Relaxed structures from a DFT study of Sn on Ir's site at the 1/2⟨110⟩ 60° dislocation in Ir (Fm-3m)

They can include metastable forms and reference structures, such as a clean host or a free molecule. Learned potentials proposed many of the starting structures, and made any amorphous part.

The defect in the dipole's cell (Ir629Sn), relaxed in PBEsol with the first 426 atoms held:
630
Lattice="41.2196 0 -0.6772 1.2199 26.5685 0.7014 0 0 8.1259" pbc="T T T"
Ir 32.51 5.323 -0.163
Ir 27.737 5.492 -0.171
Ir 22.82 5.698 -0.175
Ir 40.429 3.069 -0.131
Ir 37.247 5.254 -0.142
Ir 34.148 7.5 -0.118
Ir 38.822 7.468 -0.115
Ir 29.502 7.641 -0.119
Ir 24.94 7.872 -0.109
Ir 20.484 8.04 -0.073
Ir 35.735 9.694 -0.085
Ir 40.367 9.702 -0.11
Ir 31.114 9.81 -0.072
Ir 26.536 10.019 -0.053
Ir 16.011 7.983 0.024
Ir 21.998 10.23 -0.01
Ir 23.564 12.403 0.025
Ir 17.475 10.246 0.074
Ir 19.005 12.484 0.07
Ir 15.953 14.682 0.139
Ir 20.551 14.695 0.09
Ir 22.118 16.889 0.12
Ir 12.946 10.178 0.213
Ir 14.444 12.432 0.158
Ir 11.351 14.57 0.23
Ir 11.497 7.925 0.259
Ir 9.859 12.287 0.304
Ir 8.376 9.992 0.387
Ir 5.27 12.09 0.448
Ir 6.76 14.384 0.36
Ir 3.665 16.476 0.445
Ir 2.274 7.549 0.544
Ir 6.922 7.704 0.468
Ir 3.773 9.811 0.503
Ir 2.172 14.21 0.516
Ir 2.463 0.949 0.604
Ir 3.997 3.19 0.607
Ir 0.762 5.301 0.563
Ir 5.506 5.436 0.586
Ir 0.671 11.952 0.553
Ir 7.292 1.122 0.678
Ir 8.803 3.365 0.669
Ir 10.305 5.602 0.677
Ir 12.145 1.304 0.775
Ir 17.028 1.386 0.948
Ir 13.699 3.519 0.879
Ir 21.9 1.357 1.022
Ir 18.641 3.585 1.041
Ir 23.597 3.489 1.104
Ir 15.245 5.711 1.092
Ir 38.034 3.048 1.187
Ir 34.88 5.274 1.2
Ir 39.614 5.263 1.228
Ir 30.131 5.398 1.186
Ir 25.317 5.599 1.183
Ir 20.22 5.746 1.175
Ir 36.484 7.469 1.239
Ir 41.159 7.496 1.235
Ir 31.819 7.558 1.235
Ir 27.206 7.746 1.238
Ir 18.258 8.008 1.315
Ir 22.705 7.995 1.259
Ir 33.421 9.737 1.276
Ir 38.051 9.682 1.26
Ir 28.818 9.905 1.289
Ir 24.265 10.141 1.319
Ir 39.591 11.913 1.266
Ir 3.972 20.985 1.343
Ir 2.131 25.277 1.271
Ir 19.733 10.259 1.379
Ir 25.842 12.299 1.363
Ir 21.284 12.469 1.398
Ir 22.851 14.649 1.43
Ir 5.482 23.209 1.39
Ir 6.988 25.452 1.382
Ir 13.752 7.978 1.495
Ir 15.216 10.219 1.49
Ir 16.726 12.467 1.462
Ir 13.652 14.636 1.533
Ir 18.251 14.704 1.465
Ir 15.171 16.891 1.512
Ir 19.802 16.921 1.481
Ir 12.038 19.034 1.535
Ir 16.707 19.131 1.51
Ir 21.382 19.122 1.511
Ir 8.789 21.141 1.481
Ir 13.537 21.285 1.504
Ir 18.272 21.353 1.531
Ir 10.291 23.387 1.456
Ir 15.081 23.522 1.514
Ir 11.82 25.629 1.454
Ir 12.154 12.372 1.579
Ir 9.054 14.484 1.645
Ir 10.546 16.768 1.584
Ir 7.398 18.868 1.626
Ir 19.867 23.557 1.579
Ir 16.652 25.742 1.564
Ir 21.483 25.749 1.647
Ir 9.222 7.81 1.74
Ir 10.664 10.097 1.656
Ir 7.565 12.187 1.735
Ir 5.95 16.577 1.71
Ir 6.079 9.893 1.807
Ir 4.466 14.286 1.794
Ir 0.049 0.886 1.904
Ir 1.602 3.119 1.934
Ir 3.131 5.362 1.928
Ir 4.603 7.618 1.871
Ir 1.461 9.747 1.895
Ir 2.972 12.011 1.86
Ir 1.386 16.41 1.887
Ir 2.84 18.652 1.851
Ir 4.875 1.031 1.997
Ir 6.399 3.274 1.99
Ir 7.892 5.521 1.958
Ir 9.719 1.218 2.072
Ir 11.224 3.461 2.081
Ir 14.583 1.353 2.225
Ir 19.468 1.397 2.347
Ir 16.165 3.555 2.34
Ir 12.782 5.647 2.277
Ir 21.138 3.581 2.435
Ir 32.51 5.323 2.546
Ir 27.737 5.492 2.538
Ir 17.706 5.741 2.507
Ir 22.82 5.698 2.534
Ir 40.429 3.069 2.577
Ir 37.247 5.254 2.567
Ir 34.148 7.5 2.59
Ir 38.822 7.468 2.594
Ir 29.502 7.641 2.589
Ir 24.94 7.872 2.6
Ir 20.484 8.04 2.636
Ir 35.735 9.694 2.624
Ir 40.367 9.702 2.598
Ir 31.114 9.81 2.636
Ir 16.011 7.983 2.732
Ir 26.536 10.019 2.656
Ir 21.998 10.23 2.698
Ir 23.564 12.403 2.733
Ir 3.046 23.114 2.665
Ir 4.559 25.355 2.693
Ir 17.475 10.246 2.783
Ir 19.005 12.484 2.778
Ir 15.953 14.682 2.848
Ir 20.551 14.695 2.799
Ir 17.486 16.921 2.847
Ir 22.118 16.889 2.828
Ir 6.395 21.055 2.807
Ir 11.166 21.22 2.848
Ir 7.888 23.301 2.78
Ir 12.688 23.464 2.837
Ir 9.407 25.544 2.772
Ir 12.946 10.178 2.922
Ir 14.444 12.432 2.867
Ir 11.351 14.57 2.938
Ir 12.857 16.839 2.896
Ir 9.711 18.96 2.923
Ir 14.371 19.093 2.871
Ir 19.045 19.142 2.863
Ir 15.905 21.333 2.87
Ir 20.639 21.343 2.898
Ir 17.475 23.554 2.904
Ir 14.233 25.7 2.857
Ir 11.497 7.925 2.968
Ir 9.859 12.287 3.013
Ir 8.244 16.68 2.993
Ir 19.07 25.762 2.969
Ir 8.376 9.992 3.096
Ir 6.76 14.384 3.069
Ir 5.106 18.754 3.079
Ir 6.922 7.704 3.177
Ir 3.773 9.811 3.212
Ir 5.27 12.09 3.156
Ir 2.172 14.21 3.225
Ir 3.665 16.476 3.154
Ir 2.463 0.949 3.312
Ir 3.997 3.19 3.316
Ir 0.762 5.301 3.272
Ir 5.506 5.436 3.295
Ir 2.274 7.549 3.253
Ir 0.671 11.952 3.262
Ir 7.292 1.122 3.386
Ir 8.803 3.365 3.377
Ir 10.305 5.602 3.386
Ir 12.145 1.304 3.484
Ir 13.699 3.519 3.587
Ir 17.028 1.386 3.657
Ir 21.9 1.357 3.731
Ir 18.641 3.585 3.749
Ir 23.597 3.489 3.813
Ir 15.245 5.711 3.801
Ir 38.034 3.048 3.895
Ir 34.88 5.274 3.908
Ir 39.614 5.263 3.937
Ir 30.131 5.398 3.894
Ir 25.317 5.599 3.892
Ir 20.22 5.746 3.883
Ir 36.484 7.469 3.947
Ir 41.159 7.496 3.944
Ir 31.819 7.558 3.943
Ir 27.206 7.746 3.947
Ir 18.258 8.008 4.023
Ir 22.705 7.995 3.968
Ir 33.421 9.737 3.985
Ir 38.051 9.682 3.968
Ir 28.818 9.905 3.998
Ir 24.265 10.141 4.028
Ir 39.591 11.913 3.974
Ir 2.131 25.277 3.98
Ir 19.733 10.259 4.088
Ir 25.842 12.299 4.071
Ir 21.284 12.469 4.106
Ir 22.851 14.649 4.139
Ir 3.972 20.985 4.051
Ir 5.482 23.209 4.098
Ir 6.988 25.452 4.091
Ir 13.752 7.978 4.203
Ir 15.216 10.219 4.199
Ir 16.726 12.467 4.17
Ir 13.652 14.636 4.241
Ir 18.251 14.704 4.174
Ir 15.171 16.891 4.221
Ir 19.802 16.921 4.19
Ir 12.038 19.034 4.244
Ir 16.707 19.132 4.218
Ir 21.382 19.122 4.219
Ir 8.789 21.141 4.19
Ir 13.537 21.285 4.213
Ir 18.272 21.353 4.239
Ir 10.291 23.387 4.164
Ir 15.081 23.522 4.222
Ir 11.82 25.629 4.163
Ir 12.154 12.372 4.288
Ir 10.546 16.768 4.292
Ir 7.398 18.868 4.335
Ir 19.867 23.557 4.287
Ir 16.652 25.742 4.273
Ir 9.222 7.81 4.449
Ir 10.664 10.097 4.365
Ir 7.565 12.187 4.444
Ir 9.054 14.484 4.353
Ir 5.95 16.577 4.419
Ir 21.483 25.749 4.355
Ir 6.079 9.893 4.516
Ir 4.466 14.286 4.503
Ir 0.049 0.886 4.613
Ir 1.602 3.119 4.642
Ir 3.131 5.362 4.637
Ir 4.603 7.618 4.579
Ir 1.461 9.747 4.604
Ir 2.972 12.011 4.569
Ir 1.386 16.41 4.595
Ir 2.84 18.652 4.56
Ir 4.875 1.031 4.705
Ir 6.399 3.274 4.699
Ir 7.892 5.521 4.667
Ir 9.719 1.218 4.78
Ir 11.224 3.461 4.79
Ir 14.583 1.353 4.933
Ir 16.165 3.555 5.048
Ir 12.782 5.647 4.985
Ir 19.468 1.397 5.056
Ir 21.138 3.581 5.144
Ir 27.737 5.492 5.246
Ir 17.706 5.741 5.216
Ir 22.82 5.698 5.243
Ir 40.429 3.069 5.286
Ir 32.51 5.323 5.254
Ir 37.247 5.254 5.275
Ir 34.148 7.5 5.299
Ir 38.822 7.468 5.302
Ir 29.502 7.641 5.298
Ir 24.94 7.872 5.308
Ir 20.484 8.04 5.344
Ir 35.735 9.694 5.333
Ir 40.367 9.702 5.307
Ir 31.114 9.81 5.345
Ir 16.011 7.983 5.441
Ir 26.536 10.019 5.365
Ir 21.998 10.23 5.407
Ir 23.564 12.403 5.442
Ir 3.046 23.114 5.374
Ir 4.559 25.355 5.402
Ir 17.475 10.246 5.492
Ir 19.005 12.484 5.487
Ir 20.551 14.695 5.508
Ir 22.118 16.889 5.537
Ir 6.395 21.055 5.516
Ir 7.888 23.301 5.489
Ir 12.688 23.464 5.546
Ir 9.407 25.544 5.481
Ir 12.946 10.178 5.63
Ir 14.444 12.432 5.576
Ir 11.351 14.57 5.647
Ir 15.953 14.682 5.556
Ir 12.857 16.839 5.605
Ir 17.486 16.921 5.556
Ir 9.711 18.96 5.631
Ir 14.371 19.093 5.58
Ir 19.045 19.142 5.572
Ir 11.166 21.22 5.557
Ir 15.905 21.333 5.579
Ir 20.639 21.343 5.607
Ir 17.475 23.554 5.613
Ir 14.233 25.7 5.565
Ir 11.497 7.925 5.676
Ir 9.859 12.287 5.722
Ir 8.244 16.68 5.702
Ir 19.07 25.762 5.678
Ir 8.376 9.992 5.804
Ir 6.76 14.384 5.778
Ir 5.106 18.754 5.788
Ir 6.922 7.704 5.885
Ir 3.773 9.811 5.921
Ir 5.27 12.09 5.865
Ir 2.172 14.21 5.933
Ir 3.665 16.476 5.862
Ir 2.463 0.949 6.021
Ir 3.997 3.19 6.024
Ir 0.762 5.301 5.981
Ir 5.506 5.436 6.003
Ir 2.274 7.549 5.961
Ir 0.671 11.952 5.971
Ir 7.292 1.122 6.095
Ir 8.803 3.365 6.086
Ir 10.305 5.602 6.094
Ir 12.145 1.304 6.192
Ir 13.699 3.519 6.296
Ir 17.028 1.386 6.366
Ir 21.9 1.357 6.439
Ir 23.597 3.489 6.521
Ir 18.641 3.585 6.458
Ir 15.245 5.711 6.509
Ir 38.034 3.048 6.604
Ir 34.88 5.274 6.617
Ir 39.614 5.263 6.645
Ir 30.131 5.398 6.603
Ir 25.317 5.599 6.6
Ir 20.22 5.746 6.592
Ir 36.484 7.469 6.656
Ir 41.159 7.496 6.652
Ir 31.819 7.558 6.652
Ir 27.206 7.746 6.655
Ir 18.258 8.008 6.732
Ir 22.705 7.995 6.677
Ir 33.421 9.737 6.694
Ir 38.051 9.682 6.677
Ir 28.818 9.905 6.707
Ir 24.265 10.141 6.737
Ir 39.591 11.913 6.683
Ir 2.131 25.277 6.689
Ir 19.733 10.259 6.796
Ir 25.842 12.299 6.78
Ir 21.284 12.469 6.815
Ir 22.851 14.649 6.848
Ir 3.972 20.985 6.76
Ir 5.482 23.209 6.807
Ir 6.988 25.452 6.799
Ir 13.752 7.978 6.912
Ir 15.216 10.219 6.908
Ir 16.726 12.467 6.879
Ir 18.251 14.704 6.882
Ir 15.171 16.891 6.929
Ir 19.802 16.921 6.899
Ir 16.707 19.132 6.927
Ir 21.382 19.122 6.928
Ir 8.789 21.141 6.899
Ir 13.537 21.285 6.922
Ir 18.272 21.353 6.948
Ir 10.291 23.387 6.873
Ir 15.081 23.522 6.931
Ir 11.82 25.629 6.871
Ir 12.154 12.372 6.997
Ir 13.652 14.636 6.95
Ir 10.546 16.768 7.001
Ir 7.398 18.868 7.043
Ir 12.038 19.034 6.952
Ir 19.867 23.557 6.996
Ir 16.652 25.742 6.982
Ir 10.664 10.097 7.074
Ir 9.054 14.484 7.062
Ir 5.95 16.577 7.128
Ir 21.483 25.749 7.064
Ir 9.222 7.81 7.158
Ir 6.079 9.893 7.224
Ir 7.565 12.187 7.153
Ir 4.466 14.286 7.211
Ir 0.049 0.886 7.322
Ir 3.131 5.362 7.346
Ir 4.603 7.618 7.288
Ir 1.461 9.747 7.313
Ir 2.972 12.011 7.277
Ir 1.386 16.41 7.304
Ir 2.84 18.652 7.269
Ir 4.875 1.031 7.414
Ir 1.602 3.119 7.351
Ir 6.399 3.274 7.407
Ir 7.892 5.521 7.376
Ir 9.719 1.218 7.489
Ir 11.224 3.461 7.498
Ir 14.583 1.353 7.642
Ir 12.782 5.647 7.694
Ir 19.468 1.397 7.765
Ir 16.165 3.555 7.757
Ir 21.138 3.581 7.852
Ir 17.706 5.741 7.925
Ir 3.046 23.114 8.083
Ir 4.559 25.355 8.11
Ir 6.395 21.055 8.225
Ir 7.888 23.301 8.198
Ir 9.407 25.544 8.19
Ir 12.857 16.839 8.313
Ir 17.486 16.921 8.265
Ir 9.711 18.96 8.34
Ir 14.371 19.093 8.289
Ir 19.045 19.142 8.28
Ir 11.166 21.22 8.266
Ir 15.905 21.333 8.287
Ir 20.639 21.343 8.316
Ir 12.688 23.464 8.254
Ir 17.475 23.554 8.321
Ir 14.233 25.7 8.274
Ir 8.244 16.68 8.411
Ir 19.07 25.762 8.387
Ir 5.106 18.754 8.497
Ir 34.022 0.871 -0.254
Ir 29.192 1.04 -0.289
Ir 24.336 1.261 -0.313
Ir 38.858 0.863 -0.185
Ir 35.644 3.059 -0.19
Ir 30.858 3.165 -0.221
Ir 26.029 3.375 -0.239
Ir 37.292 11.903 -0.065
Ir 38.822 14.135 -0.056
Ir 40.336 16.378 -0.078
Ir 41.802 18.623 -0.058
Ir 32.692 11.98 -0.033
Ir 28.116 12.178 -0.008
Ir 34.265 14.147 -0.001
Ir 29.702 14.339 0.035
Ir 35.813 16.356 0.021
Ir 25.142 14.567 0.063
Ir 31.273 16.488 0.076
Ir 26.72 16.737 0.107
Ir 32.838 18.61 0.139
Ir 37.293 18.603 0.091
Ir 28.329 18.899 0.158
Ir 23.711 19.074 0.159
Ir 35.419 20.858 0.239
Ir 30.102 21.038 0.218
Ir 25.369 21.24 0.207
Ir 40.266 20.884 0.281
Ir 31.877 23.185 0.32
Ir 27.05 23.38 0.271
Ir 28.732 25.497 0.342
Ir 23.892 25.696 0.314
Ir 36.891 23.043 0.364
Ir 38.493 25.233 0.441
Ir 33.612 25.265 0.371
Ir 41.795 23.076 0.477
Ir 36.434 0.849 1.127
Ir 31.617 0.934 1.08
Ir 26.765 1.152 1.054
Ir 33.252 3.095 1.147
Ir 28.45 3.263 1.126
Ir 34.993 11.921 1.309
Ir 30.398 12.068 1.333
Ir 36.543 14.127 1.332
Ir 41.103 14.16 1.253
Ir 38.076 16.359 1.331
Ir 31.98 14.226 1.372
Ir 27.426 14.462 1.404
Ir 33.552 16.381 1.408
Ir 29.006 16.627 1.448
Ir 39.544 18.613 1.389
Ir 24.423 16.826 1.468
Ir 35.066 18.575 1.474
Ir 30.61 18.788 1.5
Ir 26.026 18.996 1.512
Ir 32.574 20.92 1.585
Ir 37.848 20.87 1.598
Ir 27.736 21.152 1.575
Ir 23.002 21.307 1.557
Ir 29.466 23.272 1.638
Ir 24.647 23.47 1.615
Ir 34.345 23.015 1.667
Ir 31.159 25.389 1.716
Ir 26.309 25.606 1.683
Ir 39.352 23.059 1.756
Ir 36.038 25.213 1.757
Ir 40.922 25.248 1.854
Ir 29.2 1.027 2.42
Ir 24.335 1.262 2.396
Ir 1.494 20.934 2.435
Ir 34.021 0.868 2.453
Ir 38.854 0.86 2.523
Ir 35.642 3.058 2.518
Ir 30.855 3.167 2.488
Ir 26.029 3.373 2.47
Ir 37.293 11.903 2.644
Ir 40.337 16.377 2.631
Ir 41.803 18.624 2.65
Ir 32.693 11.978 2.675
Ir 28.116 12.179 2.701
Ir 38.823 14.134 2.652
Ir 34.261 14.161 2.71
Ir 29.704 14.346 2.742
Ir 35.82 16.354 2.73
Ir 25.142 14.569 2.772
Ir 31.279 16.499 2.784
Ir 26.722 16.737 2.815
Ir 32.851 18.632 2.84
Ir 37.299 18.599 2.797
Ir 28.329 18.897 2.864
Ir 23.708 19.074 2.867
Ir 35.297 20.867 2.926
Ir 30.149 21.046 2.923
Ir 25.382 21.242 2.916
Ir 40.269 20.886 2.99
Ir 31.906 23.145 3.007
Ir 27.052 23.385 2.981
Ir 22.256 23.531 2.954
Ir 23.893 25.696 3.023
Ir 36.871 23.023 3.066
Ir 38.478 25.224 3.146
Ir 33.607 25.258 3.085
Ir 28.728 25.499 3.051
Ir 41.805 23.077 3.185
Ir 36.434 0.849 3.833
Ir 31.617 0.933 3.79
Ir 26.766 1.152 3.764
Ir 28.449 3.265 3.832
Ir 33.252 3.095 3.855
Ir 34.992 11.923 4.014
Ir 30.399 12.068 4.042
Ir 36.543 14.127 4.041
Ir 41.103 14.16 3.962
Ir 38.077 16.358 4.041
Ir 31.98 14.226 4.082
Ir 27.426 14.462 4.112
Ir 33.553 16.376 4.11
Ir 39.545 18.614 4.1
Ir 29.005 16.626 4.157
Ir 24.423 16.825 4.176
Ir 35.069 18.572 4.175
Ir 30.608 18.786 4.216
Ir 26.025 18.996 4.221
Ir 32.607 20.901 4.26
Ir 37.859 20.867 4.295
Ir 27.738 21.15 4.267
Ir 23.002 21.307 4.261
Ir 29.47 23.27 4.342
Ir 24.646 23.47 4.324
Ir 34.355 23.01 4.385
Ir 31.16 25.388 4.42
Ir 26.31 25.605 4.393
Ir 39.356 23.06 4.462
Ir 36.035 25.214 4.463
Ir 40.924 25.25 4.561
Ir 29.191 1.042 5.13
Ir 24.335 1.261 5.104
Ir 1.496 20.934 5.144
Ir 34.021 0.87 5.16
Ir 38.859 0.864 5.231
Ir 35.644 3.058 5.227
Ir 30.857 3.166 5.196
Ir 26.028 3.374 5.179
Ir 40.337 16.379 5.341
Ir 37.292 11.903 5.353
Ir 32.692 11.979 5.384
Ir 28.115 12.177 5.409
Ir 34.264 14.148 5.419
Ir 38.822 14.135 5.361
Ir 35.815 16.355 5.441
Ir 41.803 18.624 5.359
Ir 29.701 14.338 5.451
Ir 25.142 14.567 5.48
Ir 31.272 16.482 5.493
Ir 26.719 16.735 5.522
Ir 32.84 18.576 5.518
Ir 37.295 18.604 5.504
Ir 28.327 18.898 5.571
Ir 23.71 19.073 5.576
Ir 35.417 20.856 5.605
Ir 30.102 21.029 5.63
Ir 25.367 21.241 5.625
Ir 40.267 20.883 5.697
Ir 31.883 23.164 5.712
Ir 27.05 23.379 5.689
Ir 22.256 23.53 5.663
Ir 23.892 25.696 5.731
Ir 36.903 23.043 5.77
Ir 33.609 25.26 5.795
Ir 28.732 25.497 5.759
Ir 41.793 23.077 5.892
Ir 38.496 25.233 5.852
Ir 31.612 0.934 6.498
Ir 36.439 0.853 6.542
Ir 26.767 1.15 6.472
Ir 28.45 3.263 6.541
Ir 33.253 3.095 6.564
Ir 34.992 11.922 6.725
Ir 36.544 14.126 6.749
Ir 41.103 14.16 6.67
Ir 38.075 16.359 6.749
Ir 30.399 12.068 6.751
Ir 31.981 14.231 6.791
Ir 27.426 14.463 6.821
Ir 33.548 16.395 6.828
Ir 39.543 18.616 6.811
Ir 28.998 16.613 6.865
Ir 24.424 16.826 6.885
Ir 35.066 18.586 6.886
Ir 30.59 18.757 6.917
Ir 26.03 18.999 6.93
Sn 32.805 20.947 6.979
Ir 37.83 20.871 7.009
Ir 27.752 21.151 6.983
Ir 23.001 21.307 6.972
Ir 24.65 23.469 7.032
Ir 34.476 23.081 7.1
Ir 29.477 23.267 7.051
Ir 31.163 25.383 7.125
Ir 26.308 25.606 7.101
Ir 39.349 23.056 7.172
Ir 36.083 25.247 7.176
Ir 40.922 25.249 7.271
Ir 1.488 20.935 7.851
Ir 22.256 23.53 8.371
